Relaxed structures from a DFT study of a free-standing (110) film of 6 cation layers cut from tetragonal (P42/nmc) HfO2; indexed on a 3.6 × 3.6 × 5.2 Å cell, with 1 × (O replaced by NH) on each face per 26 Å² cell

They can include metastable forms, forms that only their symmetry keeps from distorting, and reference structures, such as a clean host or a free molecule. Many lattices were held, and may come from another functional. Learned potentials proposed many of the starting structures, and made any amorphous part.

A film (2 H, 12 Hf, 2 N and 22 O atoms), relaxed in r2SCAN+rVV10:
38
Lattice="5.0421 0 0 0 5.1571 0 0 0 31.3" pbc="T T F"
H 3.698 1.521 7.005
N 3.703 1.443 8.022
O 1.241 3.895 8.287
Hf 2.509 0.099 9.076
Hf 5.001 2.666 9.218
O 1.053 1.123 9.93
O 3.704 4.008 10.15
O 3.679 1.422 10.649
O 1.071 3.645 10.974
Hf 4.991 0.138 11.593
Hf 2.593 2.687 11.886
O 1.57 0.957 12.5
O 3.951 3.987 12.854
O 3.965 1.4 13.212
O 1.578 3.503 13.615
Hf 2.614 0.118 14.191
Hf 4.99 2.688 14.506
O 0.97 0.911 15.083
O 3.634 3.977 15.495
O 3.634 1.398 15.805
O 0.97 3.489 16.217
Hf 4.99 0.109 16.794
Hf 2.614 2.696 17.109
O 1.578 0.925 17.685
O 3.965 3.979 18.088
O 3.951 1.408 18.447
O 1.571 3.535 18.8
Hf 2.593 0.109 19.414
Hf 4.991 2.717 19.707
O 1.071 1.067 20.326
O 3.68 4.001 20.651
O 3.704 1.431 21.15
O 1.053 3.702 21.37
Hf 5.002 0.089 22.082
Hf 2.51 2.678 22.225
O 1.242 1.317 23.013
N 3.703 4.023 23.278
H 3.696 4.102 24.295
